Relaxed structures from a DFT study of interstitial N at the coincidence interface of tetragonal MoSi2(110) with Ru(0001)

They can include metastable forms and reference structures, such as a clean host or a free molecule. Learned potentials proposed many of the starting structures, and made any amorphous part.

A slab (Mo42NRu76Si84), relaxed in r2SCAN with the first 40 atoms held:
203
Lattice="11.2827 3.9183 0 2.2264 11.755 0 0 0 32.8" pbc="T T F"
Ru 11.174 4.045 12.641
Ru 4.517 6.763 12.632
Ru 7.718 11.385 12.621
Ru 8.414 4.146 12.697
Ru 5.794 4.339 12.726
Ru 3.049 4.601 12.699
Ru 10.044 6.391 12.733
Ru 10.327 11.201 12.713
Ru 9.198 13.716 12.724
Ru 4.152 2.087 12.823
Ru 1.459 2.294 12.751
Ru 1.868 7.049 12.75
Ru 11.603 8.72 12.773
Ru 8.821 8.961 12.766
Ru 7.291 6.722 12.864
Ru 6.128 9.218 12.923
Ru 3.401 9.275 12.852
Ru 4.854 11.588 12.882
Ru 11.992 13.379 12.906
Si 9.343 4.796 14.847
Si 4.746 4.825 14.857
Si 2.537 6.048 14.893
Si 11.501 6.079 14.883
Si 4.74 10 14.894
Si 9.266 10.03 14.899
Si 9.257 12.56 14.854
Si 2.491 0.957 14.975
Mo 2.497 3.477 15.039
Mo 4.809 7.426 15.013
Si 2.464 8.647 14.961
Si 7.117 8.63 14.982
Mo 2.495 11.251 15.018
Mo 6.958 11.342 15.02
Mo 11.532 11.267 15.026
Si 4.84 2.19 15.078
Mo 7.038 3.479 15.077
Si 7.064 5.976 15.079
Mo 9.29 7.379 15.06
Si 11.446 14.008 15.076
Si 11.501 8.676 15.174
Ru 1.372 0.729 6.51
Ru 5.635 2.796 6.507
Ru 2.915 2.999 6.504
Ru 9.909 4.867 6.518
Ru 7.189 5.072 6.509
Ru 4.447 5.258 6.514
Ru 1.715 5.476 6.504
Ru 11.454 7.127 6.505
Ru 8.716 7.33 6.509
Ru 5.991 7.541 6.51
Ru 3.256 7.749 6.511
Ru 10.263 9.6 6.506
Ru 7.521 9.809 6.509
Ru 4.792 10.016 6.499
Ru 2.057 10.22 6.51
Ru 11.8 11.878 6.505
Ru 9.079 12.08 6.517
Ru 6.332 12.277 6.51
Ru 10.61 14.334 6.507
Ru 4.211 2.101 8.541
Ru 1.479 2.312 8.54
Ru 11.229 3.955 8.535
Ru 8.477 4.163 8.547
Ru 5.771 4.367 8.541
Ru 3.005 4.572 8.527
Ru 10.03 6.458 8.531
Ru 7.293 6.657 8.547
Ru 4.568 6.859 8.533
Ru 1.827 7.06 8.541
Ru 11.568 8.707 8.527
Ru 8.835 8.914 8.539
Ru 6.091 9.121 8.54
Ru 3.371 9.335 8.532
Ru 10.39 11.171 8.528
Ru 7.628 11.384 8.539
Ru 4.909 11.586 8.537
Ru 11.926 13.449 8.547
Ru 9.183 13.671 8.54
Ru 1.383 0.716 10.646
Ru 2.902 2.999 10.631
Ru 9.895 4.87 10.579
Ru 4.45 5.242 10.569
Ru 8.72 7.341 10.645
Ru 3.259 7.77 10.639
Ru 7.504 9.788 10.648
Ru 11.8 11.869 10.638
Ru 9.089 12.091 10.573
Ru 5.612 2.781 10.662
Ru 7.18 5.115 10.666
Ru 1.713 5.489 10.664
Ru 11.46 7.13 10.671
Ru 5.987 7.553 10.669
Ru 10.257 9.593 10.674
Ru 4.789 10.015 10.657
Ru 2.063 10.216 10.675
Ru 6.318 12.281 10.669
Ru 10.644 14.311 10.664
Si 3.641 4.119 17.242
Si 8.167 4.116 17.249
Si 3.655 6.745 17.22
Si 5.894 8.041 17.247
Si 5.88 10.653 17.226
Si 10.405 10.655 17.244
Si 3.61 11.944 17.231
Si 12.649 11.95 17.247
Si 8.121 11.956 17.226
Mo 3.638 1.513 17.257
Si 1.382 2.814 17.252
Si 5.926 2.826 17.281
Mo 1.395 5.431 17.265
Mo 5.893 5.433 17.27
Mo 10.424 5.418 17.273
Si 8.169 6.734 17.267
Si 10.381 8.025 17.3
Mo 3.636 9.337 17.251
Mo 8.138 9.358 17.256
Mo 10.393 13.244 17.262
Si 12.667 14.566 17.259
Si 4.764 2.153 19.516
Mo 2.517 3.466 19.52
Mo 7.036 3.466 19.523
Si 4.781 4.78 19.521
Si 9.302 4.776 19.516
Si 2.505 6.076 19.527
Si 7.014 6.073 19.515
Si 11.533 6.068 19.512
Mo 4.764 7.386 19.522
Mo 9.279 7.388 19.529
Si 2.515 8.695 19.508
Si 7.027 8.702 19.51
Si 11.554 8.7 19.523
Si 4.748 9.99 19.505
Si 9.262 9.995 19.519
Mo 2.496 11.298 19.522
Mo 7.011 11.305 19.518
Mo 11.531 11.3 19.52
Si 4.757 12.612 19.517
Si 9.276 12.612 19.52
Si 11.51 13.902 19.512
Mo 3.651 1.502 21.775
Si 1.396 2.816 21.777
Si 5.913 2.816 21.777
Si 3.637 4.114 21.778
Si 8.156 4.115 21.78
Mo 1.382 5.426 21.781
Mo 5.899 5.428 21.776
Mo 10.417 5.426 21.777
Si 3.645 6.735 21.784
Si 8.159 6.736 21.787
Si 5.884 8.033 21.782
Si 10.404 8.033 21.787
Mo 3.631 9.343 21.778
Mo 8.146 9.344 21.779
Si 5.892 10.655 21.78
Si 10.414 10.657 21.78
Si 3.615 11.949 21.783
Si 12.647 11.949 21.779
Si 8.131 11.953 21.781
Mo 10.395 13.261 21.779
Si 12.657 14.572 21.781
Mo 2.519 3.46 24.009
Mo 7.032 3.472 24.009
Mo 4.764 7.381 24.033
Mo 9.283 7.384 24.03
Si 2.523 8.703 24.037
Si 9.254 9.985 24.038
Mo 2.494 11.302 24.029
Mo 7.013 11.305 24.032
Mo 11.53 11.303 24.036
Si 4.764 2.153 24.056
Si 4.787 4.778 24.057
Si 9.304 4.78 24.06
Si 2.494 6.065 24.075
Si 7.011 6.067 24.069
Si 11.53 6.07 24.06
Si 7.033 8.699 24.069
Si 11.556 8.697 24.075
Si 4.744 9.988 24.068
Si 4.765 12.619 24.066
Si 9.284 12.622 24.073
Si 11.504 13.908 24.073
Mo 3.647 1.532 26.214
Mo 1.369 5.444 26.238
Mo 5.903 5.399 26.215
Mo 10.417 5.425 26.211
Mo 3.633 9.339 26.22
Mo 8.145 9.349 26.221
Mo 10.408 13.244 26.237
Si 1.416 2.85 26.27
Si 5.951 2.814 26.269
Si 3.599 4.117 26.269
Si 8.136 4.083 26.27
Si 3.675 6.744 26.321
Si 8.187 6.752 26.307
Si 5.854 8.004 26.311
Si 10.371 8.016 26.32
Si 10.34 10.615 26.304
Si 5.923 10.682 26.31
Si 3.591 11.935 26.304
Si 8.103 11.944 26.32
Si 12.719 11.991 26.306
Si 12.689 14.589 26.319
N 11.53 11.299 27.411
